Relaxed structures from a DFT study of these cases:
- HfCl4 adsorbed on a full inhibitor layer of iodoethane (bound by EtI → C2H5* + I*; 2.7 per nm²) on bare Cu(111)
- the reaction [I]* + HfCl4 → Cl* + [I]HfCl3 at a full inhibitor layer of iodoethane (bound by EtI → C2H5* + I*; 2.7 per nm²) on bare Cu(111)
- HfCl4 adsorbed on a full inhibitor layer of iodoethane (bound by EtI → C2H5* + I*; 2.7 per nm²), less one molecule per cell, on bare Cu(111)
- the reaction HfCl4 → HfCl3* + Cl* at a full inhibitor layer of iodoethane (bound by EtI → C2H5* + I*; 2.7 per nm²), less one molecule per cell, on bare Cu(111)

They can include metastable forms and reference structures, such as a clean host or a free molecule. Learned potentials proposed many of the starting structures, and made any amorphous part.

A slab (C8Cl4Cu108H20HfI4), relaxed in r2SCAN+rVV10 with the first 54 atoms held:
145
Lattice="13.0813 0 0 -6.5407 11.3288 0 0 0 27.5" pbc="T T F"
Cu 2.907 0 6
Cu 7.267 0 6
Cu 11.628 0 6
Cu 0.727 1.259 6
Cu 5.087 1.259 6
Cu 9.448 1.259 6
Cu -1.454 2.518 6
Cu 2.907 2.518 6
Cu 7.267 2.518 6
Cu 0.727 3.776 6
Cu 5.087 3.776 6
Cu 9.448 3.776 6
Cu -1.454 5.035 6
Cu 2.907 5.035 6
Cu 7.267 5.035 6
Cu -3.634 6.294 6
Cu 0.727 6.294 6
Cu 5.087 6.294 6
Cu -1.454 7.553 6
Cu 2.907 7.553 6
Cu 7.267 7.553 6
Cu -3.634 8.811 6
Cu 0.727 8.811 6
Cu 5.087 8.811 6
Cu -5.814 10.07 6
Cu -1.453 10.07 6
Cu 2.907 10.07 6
Cu 1.454 0 8.055
Cu 5.814 0 8.055
Cu 10.174 0 8.055
Cu -0.727 1.259 8.055
Cu 3.634 1.259 8.055
Cu 7.994 1.259 8.055
Cu 1.454 2.518 8.055
Cu 5.814 2.518 8.055
Cu 10.174 2.518 8.055
Cu -0.727 3.776 8.055
Cu 3.634 3.776 8.055
Cu 7.994 3.776 8.055
Cu -2.907 5.035 8.055
Cu 1.454 5.035 8.055
Cu 5.814 5.035 8.055
Cu -0.727 6.294 8.055
Cu 3.634 6.294 8.055
Cu 7.994 6.294 8.055
Cu -2.907 7.553 8.055
Cu 1.454 7.553 8.055
Cu 5.814 7.553 8.055
Cu -5.087 8.811 8.055
Cu -0.727 8.811 8.055
Cu 3.634 8.811 8.055
Cu -2.907 10.07 8.055
Cu 1.454 10.07 8.055
Cu 5.814 10.07 8.055
Cu 10.89 1.249 10.088
Cu 6.537 1.251 10.101
Cu -0.01 2.503 10.068
Cu 4.351 2.488 10.104
Cu 8.718 2.494 10.103
Cu 2.169 3.758 10.09
Cu 6.514 3.757 10.108
Cu 10.898 3.762 10.148
Cu -0.014 5.03 10.136
Cu 4.359 5.028 10.102
Cu 8.724 5.015 10.092
Cu -2.186 6.279 10.073
Cu 2.184 6.263 10.119
Cu 6.544 6.281 10.083
Cu -0.01 7.529 10.101
Cu 4.348 7.538 10.102
Cu 8.721 7.545 10.145
Cu -2.191 8.787 10.133
Cu 2.173 8.786 10.091
Cu 6.544 8.794 10.093
Cu 0 10.043 10.094
Cu 4.36 10.041 10.095
Cu -4.365 10.061 10.071
Cu -6.522 11.323 10.109
Cu -2.194 11.311 10.095
Cu 2.161 11.311 10.105
Cu 2.167 1.268 10.186
Cu 2.893 0.006 12.145
Cu 5.081 1.225 12.124
Cu 9.449 1.211 12.131
Cu 7.25 2.498 12.13
Cu 11.62 2.488 12.14
Cu 5.064 3.741 12.149
Cu 9.44 3.731 12.15
Cu 0.693 3.76 12.095
Cu 7.261 5.019 12.087
Cu 5.089 6.267 12.1
Cu 9.455 6.274 12.137
Cu -1.471 7.524 12.136
Cu 2.932 7.533 12.137
Cu 7.293 7.519 12.144
Cu 0.718 8.795 12.131
Cu 5.091 8.823 12.142
Cu -1.447 10.031 12.111
Cu 2.907 10.038 12.098
Cu -5.805 10.069 12.119
Cu 0.719 11.303 12.12
Cu 5.096 11.287 12.063
Cu 0.663 1.315 12.242
Cu 2.923 2.54 12.236
Cu 2.897 4.975 12.168
Cu -1.501 5.073 12.207
Cu 0.739 6.244 12.161
Cu -3.668 8.882 12.203
C 3.752 3.883 13.919
C -2.145 6.199 13.895
C -4.283 9.995 13.897
C -0.255 2.167 13.96
H -1.334 2.418 14.067
H 4.839 3.952 14.122
H -3.221 6.32 14.12
H -1.724 7.201 14.103
H -5.363 10.102 14.102
H -3.88 11.008 14.1
H 3.397 4.896 14.18
H 0.248 3.092 14.263
Cl 9.643 0.292 14.442
I 5.785 7.478 14.358
I 1.493 7.566 14.375
I 5.926 0.06 14.487
I 8.024 3.656 14.477
H 3.384 1.862 14.711
H 12.566 0.155 14.777
H -0.492 5.132 14.85
C 3.155 2.907 14.936
H -2.034 4.266 14.916
H -4.165 8.081 14.943
H -2.638 8.978 14.924
C 0.02 1.08 15.002
H 2.074 3.011 15
C -1.571 5.252 14.955
C -3.722 9.077 14.989
H 1.082 0.848 15.079
H 3.567 3.108 15.931
H -0.317 1.417 15.988
H -1.759 5.655 15.956
H -3.953 9.491 15.977
Hf 8.247 1.124 16.329
Cl 10.038 2.214 17.339
Cl 6.46 2.184 17.421
Cl 1.704 10.398 17.397

A slab (C8Cl4Cu108H20HfI4), relaxed in r2SCAN+rVV10 with the first 54 atoms held:
145
Lattice="13.0813 0 0 -6.5407 11.3288 0 0 0 27.5" pbc="T T F"
Cu 2.907 0 6
Cu 7.267 0 6
Cu 11.628 0 6
Cu 0.727 1.259 6
Cu 5.087 1.259 6
Cu 9.448 1.259 6
Cu -1.454 2.518 6
Cu 2.907 2.518 6
Cu 7.267 2.518 6
Cu 0.727 3.776 6
Cu 5.087 3.776 6
Cu 9.448 3.776 6
Cu -1.454 5.035 6
Cu 2.907 5.035 6
Cu 7.267 5.035 6
Cu -3.634 6.294 6
Cu 0.727 6.294 6
Cu 5.087 6.294 6
Cu -1.454 7.553 6
Cu 2.907 7.553 6
Cu 7.267 7.553 6
Cu -3.634 8.811 6
Cu 0.727 8.811 6
Cu 5.087 8.811 6
Cu -5.814 10.07 6
Cu -1.453 10.07 6
Cu 2.907 10.07 6
Cu 1.454 0 8.055
Cu 5.814 0 8.055
Cu 10.174 0 8.055
Cu -0.727 1.259 8.055
Cu 3.634 1.259 8.055
Cu 7.994 1.259 8.055
Cu 1.454 2.518 8.055
Cu 5.814 2.518 8.055
Cu 10.174 2.518 8.055
Cu -0.727 3.776 8.055
Cu 3.634 3.776 8.055
Cu 7.994 3.776 8.055
Cu -2.907 5.035 8.055
Cu 1.454 5.035 8.055
Cu 5.814 5.035 8.055
Cu -0.727 6.294 8.055
Cu 3.634 6.294 8.055
Cu 7.994 6.294 8.055
Cu -2.907 7.553 8.055
Cu 1.454 7.553 8.055
Cu 5.814 7.553 8.055
Cu -5.087 8.811 8.055
Cu -0.727 8.811 8.055
Cu 3.634 8.811 8.055
Cu -2.907 10.07 8.055
Cu 1.454 10.07 8.055
Cu 5.814 10.07 8.055
Cu 6.538 1.256 10.096
Cu 10.889 1.253 10.084
Cu -0.009 2.506 10.063
Cu 4.354 2.494 10.1
Cu 8.717 2.499 10.102
Cu 2.171 3.765 10.086
Cu 6.511 3.764 10.109
Cu 10.899 3.766 10.146
Cu -0.013 5.034 10.133
Cu 4.36 5.035 10.099
Cu 8.723 5.02 10.09
Cu -2.185 6.282 10.066
Cu 2.187 6.266 10.119
Cu 6.545 6.283 10.083
Cu -4.359 7.549 10.142
Cu -0.007 7.533 10.097
Cu 4.349 7.543 10.099
Cu -2.188 8.792 10.131
Cu 2.175 8.792 10.087
Cu 6.546 8.799 10.09
Cu 0.001 10.047 10.091
Cu 4.361 10.045 10.091
Cu -4.363 10.063 10.065
Cu -6.522 11.325 10.106
Cu -2.192 11.315 10.091
Cu 2.162 11.316 10.101
Cu 2.166 1.267 10.176
Cu 2.89 0.005 12.14
Cu 5.077 1.236 12.119
Cu 9.45 1.217 12.133
Cu 7.245 2.504 12.123
Cu 11.625 2.493 12.133
Cu 9.446 3.738 12.142
Cu 0.698 3.765 12.087
Cu 7.263 5.023 12.091
Cu -3.62 6.282 12.131
Cu 5.091 6.276 12.095
Cu -1.468 7.527 12.129
Cu 2.933 7.539 12.132
Cu 7.297 7.525 12.14
Cu 0.719 8.799 12.123
Cu 5.095 8.831 12.136
Cu -1.446 10.037 12.109
Cu 2.912 10.045 12.093
Cu -5.798 10.073 12.115
Cu 0.723 11.309 12.111
Cu 5.1 11.294 12.059
Cu 0.662 1.319 12.236
Cu 2.912 2.53 12.201
Cu 5.049 3.752 12.157
Cu 2.905 4.971 12.176
Cu -1.494 5.079 12.2
Cu 0.744 6.248 12.156
Cu -3.664 8.884 12.196
C 3.789 3.974 13.937
C -2.133 6.207 13.894
C -4.285 10.021 13.893
C -0.265 2.161 13.961
H -1.345 2.41 14.062
H -3.209 6.326 14.124
H -1.711 7.208 14.103
H -5.363 10.124 14.105
H -3.883 11.033 14.103
H 4.871 4.042 14.162
H 3.423 4.979 14.21
H 0.234 3.087 14.268
I 5.794 7.498 14.353
I 1.495 7.591 14.371
I 5.928 0.08 14.468
Cl 9.647 0.321 14.455
I 8.029 3.685 14.465
H 3.464 1.934 14.686
H 12.573 0.142 14.769
H -0.475 5.132 14.831
H 2.083 3.016 14.895
C 3.17 2.964 14.903
H -2.02 4.272 14.911
C -1.553 5.256 14.947
H -4.157 8.094 14.913
H -2.631 8.992 14.895
C 0.007 1.076 15.005
C -3.714 9.089 14.968
H 1.071 0.862 15.102
H 3.504 3.174 15.926
H -0.355 1.406 15.985
H -1.729 5.66 15.951
H -3.939 9.491 15.963
Hf 8.236 1.161 16.325
Cl 6.435 2.223 17.392
Cl 10.019 2.237 17.359
Cl 1.665 10.446 17.411

A slab (C8Cu108H20I4), relaxed in r2SCAN+rVV10 with the first 54 atoms held:
140
Lattice="13.0813 0 0 -6.5407 11.3288 0 0 0 22.5" pbc="T T F"
Cu 2.907 0 6
Cu 7.267 0 6
Cu 11.628 0 6
Cu 0.727 1.259 6
Cu 5.087 1.259 6
Cu 9.448 1.259 6
Cu -1.454 2.518 6
Cu 2.907 2.518 6
Cu 7.267 2.518 6
Cu 0.727 3.776 6
Cu 5.087 3.776 6
Cu 9.448 3.776 6
Cu -1.454 5.035 6
Cu 2.907 5.035 6
Cu 7.267 5.035 6
Cu -3.634 6.294 6
Cu 0.727 6.294 6
Cu 5.087 6.294 6
Cu -1.454 7.553 6
Cu 2.907 7.553 6
Cu 7.267 7.553 6
Cu -3.634 8.811 6
Cu 0.727 8.811 6
Cu 5.087 8.811 6
Cu -5.814 10.07 6
Cu -1.453 10.07 6
Cu 2.907 10.07 6
Cu 1.454 0 8.056
Cu 5.814 0 8.056
Cu 10.174 0 8.056
Cu -0.727 1.259 8.056
Cu 3.634 1.259 8.056
Cu 7.994 1.259 8.056
Cu 1.454 2.518 8.056
Cu 5.814 2.518 8.056
Cu 10.174 2.518 8.056
Cu -0.727 3.776 8.056
Cu 3.634 3.776 8.056
Cu 7.994 3.776 8.056
Cu -2.907 5.035 8.056
Cu 1.454 5.035 8.056
Cu 5.814 5.035 8.056
Cu -0.727 6.294 8.056
Cu 3.634 6.294 8.056
Cu 7.994 6.294 8.056
Cu -2.907 7.553 8.056
Cu 1.454 7.553 8.056
Cu 5.814 7.553 8.056
Cu -5.087 8.811 8.056
Cu -0.727 8.811 8.056
Cu 3.634 8.811 8.056
Cu -2.907 10.07 8.056
Cu 1.454 10.07 8.056
Cu 5.814 10.07 8.056
Cu 10.896 1.246 10.076
Cu 2.2 1.26 10.132
Cu 6.538 1.257 10.098
Cu -0.005 2.508 10.054
Cu 4.359 2.491 10.105
Cu 8.723 2.49 10.116
Cu 2.174 3.765 10.077
Cu 6.517 3.764 10.118
Cu 10.882 3.785 10.117
Cu -0.014 5.046 10.117
Cu 4.358 5.032 10.104
Cu 8.714 5.023 10.1
Cu -2.187 6.286 10.075
Cu 2.183 6.27 10.115
Cu 6.544 6.273 10.099
Cu -0.005 7.542 10.101
Cu 4.348 7.546 10.1
Cu 8.719 7.544 10.145
Cu -2.188 8.798 10.147
Cu 2.187 8.817 10.119
Cu 6.547 8.801 10.1
Cu -0.001 10.047 10.098
Cu 4.367 10.046 10.105
Cu -4.368 10.065 10.073
Cu -2.192 11.308 10.099
Cu 2.166 11.318 10.106
Cu 6.514 11.303 10.133
Cu 5.062 1.233 12.124
Cu 0.695 1.294 12.078
Cu -1.437 2.534 12.071
Cu 7.252 2.48 12.134
Cu 9.462 3.74 12.147
Cu 0.684 3.76 12.072
Cu 7.26 5.017 12.139
Cu -3.615 6.287 12.142
Cu 5.078 6.258 12.103
Cu -1.472 7.522 12.145
Cu 2.931 7.54 12.133
Cu 7.291 7.521 12.145
Cu 0.732 8.8 12.138
Cu 5.11 8.81 12.126
Cu -1.451 10.024 12.143
Cu 0.747 11.31 12.104
Cu 11.605 0.012 12.213
Cu 9.492 1.238 12.156
Cu 2.89 2.538 12.213
Cu 5.05 3.734 12.154
Cu 2.886 4.979 12.155
Cu -1.483 5.065 12.203
Cu 0.735 6.252 12.15
Cu -3.684 8.877 12.195
Cu -5.812 10.086 12.154
Cu 2.95 10.071 12.157
Cu -3.66 11.325 12.153
C 10.158 0.026 13.915
C 3.59 3.799 13.916
C -2.074 6.091 13.941
C -4.389 10.108 13.908
H 9.446 0.839 14.15
H 4.66 3.819 14.192
H 3.248 4.823 14.158
H -3.143 6.199 14.188
H -1.632 7.069 14.194
H -5.459 10.229 14.16
H 3.06 10.443 14.198
H -3.955 11.093 14.161
I 7.966 3.724 14.395
I 1.491 7.535 14.395
I 5.752 7.458 14.367
I -0.637 11.324 14.363
H 11.913 1.086 14.701
H 1.791 2.818 14.706
H 3.25 1.822 14.798
H -1.929 4.064 14.763
H -0.399 4.945 14.771
H -4.254 8.099 14.769
H -2.722 8.985 14.775
H 5.493 10.653 14.806
C 11.345 0.168 14.879
C 2.871 2.843 14.878
C -1.478 5.049 14.902
C -3.802 9.085 14.889
H 10.982 0.199 15.913
H 3.035 3.166 15.913
H -1.659 5.353 15.94
H -3.992 9.405 15.921

A slab (C8Cl4Cu108H20HfI4), relaxed in r2SCAN+rVV10 with the first 54 atoms held:
145
Lattice="13.0813 0 0 -6.5407 11.3288 0 0 0 27.5" pbc="T T F"
Cu 2.907 0 6
Cu 7.267 0 6
Cu 11.628 0 6
Cu 0.727 1.259 6
Cu 5.087 1.259 6
Cu 9.448 1.259 6
Cu -1.454 2.518 6
Cu 2.907 2.518 6
Cu 7.267 2.518 6
Cu 0.727 3.776 6
Cu 5.087 3.776 6
Cu 9.448 3.776 6
Cu -1.454 5.035 6
Cu 2.907 5.035 6
Cu 7.267 5.035 6
Cu -3.634 6.294 6
Cu 0.727 6.294 6
Cu 5.087 6.294 6
Cu -1.454 7.553 6
Cu 2.907 7.553 6
Cu 7.267 7.553 6
Cu -3.634 8.811 6
Cu 0.727 8.811 6
Cu 5.087 8.811 6
Cu -5.814 10.07 6
Cu -1.453 10.07 6
Cu 2.907 10.07 6
Cu 1.454 0 8.055
Cu 5.814 0 8.055
Cu 10.174 0 8.055
Cu -0.727 1.259 8.055
Cu 3.634 1.259 8.055
Cu 7.994 1.259 8.055
Cu 1.454 2.518 8.055
Cu 5.814 2.518 8.055
Cu 10.174 2.518 8.055
Cu -0.727 3.776 8.055
Cu 3.634 3.776 8.055
Cu 7.994 3.776 8.055
Cu -2.907 5.035 8.055
Cu 1.454 5.035 8.055
Cu 5.814 5.035 8.055
Cu -0.727 6.294 8.055
Cu 3.634 6.294 8.055
Cu 7.994 6.294 8.055
Cu -2.907 7.553 8.055
Cu 1.454 7.553 8.055
Cu 5.814 7.553 8.055
Cu -5.087 8.811 8.055
Cu -0.727 8.811 8.055
Cu 3.634 8.811 8.055
Cu -2.907 10.07 8.055
Cu 1.454 10.07 8.055
Cu 5.814 10.07 8.055
Cu 6.542 1.254 10.095
Cu 10.896 1.253 10.077
Cu -0.008 2.504 10.069
Cu 4.353 2.496 10.093
Cu 8.71 2.514 10.082
Cu 2.17 3.759 10.087
Cu 6.515 3.767 10.121
Cu -0.017 5.027 10.12
Cu 4.361 5.031 10.103
Cu 8.718 5.024 10.101
Cu -2.19 6.282 10.071
Cu 2.19 6.27 10.114
Cu 6.548 6.274 10.102
Cu -0.009 7.537 10.095
Cu 4.349 7.543 10.102
Cu 8.72 7.547 10.148
Cu -2.189 8.795 10.143
Cu 2.183 8.805 10.114
Cu 6.542 8.798 10.093
Cu -0.003 10.045 10.098
Cu 4.356 10.045 10.105
Cu -4.365 10.062 10.072
Cu -6.522 11.322 10.11
Cu -2.194 11.305 10.092
Cu 2.164 11.309 10.104
Cu 2.167 1.267 10.184
Cu 10.897 3.766 10.151
Cu 2.892 0.004 12.145
Cu 5.075 1.225 12.092
Cu 9.447 1.247 12.071
Cu 7.245 2.476 12.13
Cu 11.62 2.487 12.147
Cu 9.458 3.739 12.147
Cu 0.694 3.767 12.088
Cu 7.267 5.017 12.145
Cu 0.737 6.248 12.118
Cu -3.62 6.286 12.142
Cu 5.079 6.268 12.102
Cu -1.465 7.523 12.137
Cu 2.918 7.538 12.142
Cu 7.288 7.524 12.148
Cu 0.727 8.776 12.129
Cu 5.09 8.825 12.137
Cu -1.444 10.03 12.139
Cu -5.81 10.074 12.122
Cu 0.731 11.309 12.117
Cu 5.094 11.311 12.065
Cu 0.666 1.321 12.243
Cu 2.924 2.535 12.222
Cu 5.057 3.738 12.153
Cu 2.891 4.977 12.166
Cu -1.489 5.082 12.203
Cu -3.675 8.881 12.204
Cu 2.916 10.079 12.165
C 3.758 3.87 13.918
C -2.123 6.237 13.894
C -4.313 9.994 13.895
C -0.25 2.166 13.966
H -1.323 2.448 14.064
H 4.837 4.013 14.128
H -3.197 6.361 14.131
H -1.694 7.236 14.109
H -5.394 10.125 14.09
H -3.89 10.998 14.104
H 3.334 4.856 14.183
H 0.274 3.08 14.271
I 8.015 3.633 14.385
I 5.761 7.481 14.354
I 1.539 7.503 14.473
Cl 3.137 10.834 14.528
I -0.583 11.165 14.456
H 3.58 1.832 14.722
H 12.511 0.163 14.79
H -0.475 5.116 14.805
H 2.139 2.826 14.945
C 3.227 2.846 14.925
H -2.046 4.309 14.916
C -1.546 5.277 14.941
H -4.247 8.073 14.932
C -0.014 1.076 15.015
H -2.705 8.946 14.954
C -3.789 9.06 14.993
H 1.04 0.815 15.104
H 3.568 3.104 15.934
H -1.686 5.696 15.944
H -0.347 1.427 15.999
H -4.034 9.472 15.978
Hf 1.679 10.016 16.358
Cl -0.189 8.956 17.32
Cl 8.146 0.736 17.439
Cl 3.385 8.939 17.496

A slab (C8Cl4Cu108H20HfI4), relaxed in r2SCAN+rVV10 with the first 54 atoms held:
145
Lattice="13.0813 0 0 -6.5407 11.3288 0 0 0 27.5" pbc="T T F"
Cu 2.907 0 6
Cu 7.267 0 6
Cu 11.628 0 6
Cu 0.727 1.259 6
Cu 5.087 1.259 6
Cu 9.448 1.259 6
Cu -1.454 2.518 6
Cu 2.907 2.518 6
Cu 7.267 2.518 6
Cu 0.727 3.776 6
Cu 5.087 3.776 6
Cu 9.448 3.776 6
Cu -1.454 5.035 6
Cu 2.907 5.035 6
Cu 7.267 5.035 6
Cu -3.634 6.294 6
Cu 0.727 6.294 6
Cu 5.087 6.294 6
Cu -1.454 7.553 6
Cu 2.907 7.553 6
Cu 7.267 7.553 6
Cu -3.634 8.811 6
Cu 0.727 8.811 6
Cu 5.087 8.811 6
Cu -5.814 10.07 6
Cu -1.453 10.07 6
Cu 2.907 10.07 6
Cu 1.454 0 8.055
Cu 5.814 0 8.055
Cu 10.174 0 8.055
Cu -0.727 1.259 8.055
Cu 3.634 1.259 8.055
Cu 7.994 1.259 8.055
Cu 1.454 2.518 8.055
Cu 5.814 2.518 8.055
Cu 10.174 2.518 8.055
Cu -0.727 3.776 8.055
Cu 3.634 3.776 8.055
Cu 7.994 3.776 8.055
Cu -2.907 5.035 8.055
Cu 1.454 5.035 8.055
Cu 5.814 5.035 8.055
Cu -0.727 6.294 8.055
Cu 3.634 6.294 8.055
Cu 7.994 6.294 8.055
Cu -2.907 7.553 8.055
Cu 1.454 7.553 8.055
Cu 5.814 7.553 8.055
Cu -5.087 8.811 8.055
Cu -0.727 8.811 8.055
Cu 3.634 8.811 8.055
Cu -2.907 10.07 8.055
Cu 1.454 10.07 8.055
Cu 5.814 10.07 8.055
Cu 2.183 1.25 10.104
Cu 6.53 1.261 10.097
Cu 10.885 1.255 10.079
Cu 0.008 2.493 10.085
Cu 4.361 2.499 10.109
Cu 8.712 2.489 10.126
Cu 2.179 3.78 10.081
Cu 6.51 3.768 10.123
Cu 10.876 3.769 10.096
Cu 0.006 5.046 10.092
Cu 4.36 5.04 10.104
Cu 8.717 5.028 10.112
Cu -2.182 6.286 10.098
Cu 2.193 6.274 10.125
Cu 6.545 6.274 10.096
Cu -0.006 7.544 10.116
Cu 4.347 7.548 10.099
Cu 8.713 7.535 10.105
Cu -2.172 8.806 10.112
Cu 2.187 8.827 10.121
Cu 6.55 8.816 10.103
Cu -4.354 10.049 10.114
Cu 4.359 10.046 10.104
Cu -0.006 10.052 10.098
Cu -2.217 11.315 10.128
Cu 2.162 11.321 10.103
Cu 6.519 11.318 10.103
Cu 7.268 0.001 12.086
Cu 11.604 0.012 12.124
Cu 0.712 1.282 12.144
Cu 5.03 1.26 12.143
Cu -1.432 2.515 12.092
Cu 2.877 2.521 12.109
Cu 7.232 2.504 12.143
Cu 0.712 3.763 12.083
Cu -1.429 4.997 12.105
Cu 7.252 5.027 12.138
Cu 9.453 6.235 12.144
Cu 5.086 6.289 12.106
Cu 7.289 7.549 12.112
Cu 2.924 7.566 12.131
Cu -3.642 8.82 12.126
Cu 0.724 8.82 12.133
Cu 5.094 8.824 12.132
Cu -5.815 10.082 12.143
Cu -1.483 10.064 12.135
Cu 9.478 1.233 12.183
Cu 9.497 3.739 12.155
Cu 5.024 3.771 12.188
Cu 2.925 4.99 12.213
Cu 0.731 6.233 12.156
Cu -1.415 7.523 12.152
Cu 2.94 10.11 12.198
Cu 2.815 0.002 12.267
C -5.125 11.207 13.938
C 3.782 4.215 13.991
Cl -2.931 7.558 13.989
H -5.939 10.46 14.049
C 3.244 11.309 13.966
H 0.898 0.83 14.163
H 9.24 0.912 14.198
H 4.836 3.972 14.222
I 5.93 0.005 14.335
H 2.524 10.529 14.259
H 2.894 2.251 14.395
I 8.048 3.797 14.38
H 3.671 5.241 14.363
I 1.466 7.536 14.374
I 5.909 7.481 14.355
H -1.481 2.818 14.512
H 11.784 0.611 14.611
H 1.832 3.618 14.747
H -0.609 5.148 14.665
C 2.871 3.278 14.779
H 4.914 10.219 14.84
C 4.469 11.214 14.871
H -3.634 9.976 14.963
C -4.156 10.924 15.09
H 3.137 0.374 15.201
H -2.282 5.128 15.204
C -1.25 3.239 15.505
C -1.275 4.765 15.458
H -0.273 2.843 15.798
H 3.173 3.228 15.832
H 10.727 0.085 15.912
H -4.714 10.873 16.033
H 11.088 2.841 16.199
Cl -1.231 7.99 17.182
Hf -0.719 5.733 17.308
Cl 1.521 5.224 17.638
Cl -2.064 4.665 18.853

A slab (C8ClCu108H20I3), relaxed in r2SCAN+rVV10 with the first 54 atoms held:
140
Lattice="13.0813 0 0 -6.5407 11.3288 0 0 0 27.5" pbc="T T F"
Cu 2.907 0 6
Cu 7.267 0 6
Cu 11.628 0 6
Cu 0.727 1.259 6
Cu 5.087 1.259 6
Cu 9.448 1.259 6
Cu -1.454 2.518 6
Cu 2.907 2.518 6
Cu 7.267 2.518 6
Cu 0.727 3.776 6
Cu 5.087 3.776 6
Cu 9.448 3.776 6
Cu -1.454 5.035 6
Cu 2.907 5.035 6
Cu 7.267 5.035 6
Cu -3.634 6.294 6
Cu 0.727 6.294 6
Cu 5.087 6.294 6
Cu -1.454 7.553 6
Cu 2.907 7.553 6
Cu 7.267 7.553 6
Cu -3.634 8.811 6
Cu 0.727 8.811 6
Cu 5.087 8.811 6
Cu -5.814 10.07 6
Cu -1.453 10.07 6
Cu 2.907 10.07 6
Cu 1.454 0 8.055
Cu 5.814 0 8.055
Cu 10.174 0 8.055
Cu -0.727 1.259 8.055
Cu 3.634 1.259 8.055
Cu 7.994 1.259 8.055
Cu 1.454 2.518 8.055
Cu 5.814 2.518 8.055
Cu 10.174 2.518 8.055
Cu -0.727 3.776 8.055
Cu 3.634 3.776 8.055
Cu 7.994 3.776 8.055
Cu -2.907 5.035 8.055
Cu 1.454 5.035 8.055
Cu 5.814 5.035 8.055
Cu -0.727 6.294 8.055
Cu 3.634 6.294 8.055
Cu 7.994 6.294 8.055
Cu -2.907 7.553 8.055
Cu 1.454 7.553 8.055
Cu 5.814 7.553 8.055
Cu -5.087 8.811 8.055
Cu -0.727 8.811 8.055
Cu 3.634 8.811 8.055
Cu -2.907 10.07 8.055
Cu 1.454 10.07 8.055
Cu 5.814 10.07 8.055
Cu 2.179 1.238 10.089
Cu 6.534 1.257 10.101
Cu 10.89 1.254 10.068
Cu 0.018 2.498 10.102
Cu 4.368 2.498 10.109
Cu 8.713 2.495 10.117
Cu 2.163 3.771 10.106
Cu 6.509 3.764 10.125
Cu 10.886 3.782 10.116
Cu -0.003 5.023 10.076
Cu 4.364 5.033 10.1
Cu 8.715 5.027 10.108
Cu -2.174 6.265 10.124
Cu 2.182 6.255 10.119
Cu 6.543 6.27 10.103
Cu -0.015 7.533 10.114
Cu 4.361 7.544 10.078
Cu 8.712 7.531 10.107
Cu -2.177 8.8 10.108
Cu 2.186 8.828 10.1
Cu 6.545 8.815 10.106
Cu -4.362 10.042 10.111
Cu 4.365 10.049 10.101
Cu -0.016 10.06 10.074
Cu -2.217 11.308 10.135
Cu 2.165 11.321 10.097
Cu 6.504 11.319 10.12
Cu 5.05 1.239 12.146
Cu 9.468 1.243 12.15
Cu 0.716 1.267 12.147
Cu 2.888 2.499 12.086
Cu 7.228 2.497 12.138
Cu 11.638 2.487 12.066
Cu 9.496 3.748 12.148
Cu 7.255 5.03 12.133
Cu 9.469 6.235 12.14
Cu 0.743 6.278 12.145
Cu 5.08 6.306 12.112
Cu 2.884 7.549 12.084
Cu 7.284 7.543 12.121
Cu -3.642 8.809 12.127
Cu 0.746 8.792 12.1
Cu 5.074 8.811 12.128
Cu -1.472 10.056 12.134
Cu 7.256 10.076 12.14
Cu 0.739 11.312 12.082
Cu 11.555 0.005 12.183
Cu 0.714 3.771 12.163
Cu 5.014 3.774 12.226
Cu -1.364 4.985 12.208
Cu 2.942 5.011 12.187
Cu -1.401 7.542 12.156
Cu 2.921 10.047 12.165
Cu -3.713 11.321 12.24
C 10.047 0.028 13.905
C -0.014 4.846 13.939
C -5.077 11.22 13.914
C 3.944 4.316 14.01
Cl -2.896 7.552 14.004
H 0.917 0.824 14.149
H 9.307 0.822 14.12
H 0.831 4.161 14.149
H -5.849 10.439 14.063
H 3.23 5.138 14.215
H 0.387 5.84 14.209
H 2.946 10.435 14.159
I 8.001 3.764 14.371
H 4.896 4.729 14.36
I 5.876 7.619 14.383
I -0.411 11.01 14.375
H 2.654 2.611 14.5
H 11.762 1.088 14.757
H 4.368 2.346 14.815
C 3.575 3.097 14.846
H -1.478 3.455 14.763
H -2.016 5.129 14.802
C 11.179 0.179 14.924
C -1.143 4.484 14.912
H -3.544 10.033 14.914
H 5.321 10.658 14.905
H 3.259 0.438 15.042
C -4.046 10.994 15.024
H 10.765 0.238 15.938
H 3.418 3.367 15.898
H -0.797 4.581 15.948
H -4.547 10.998 15.999
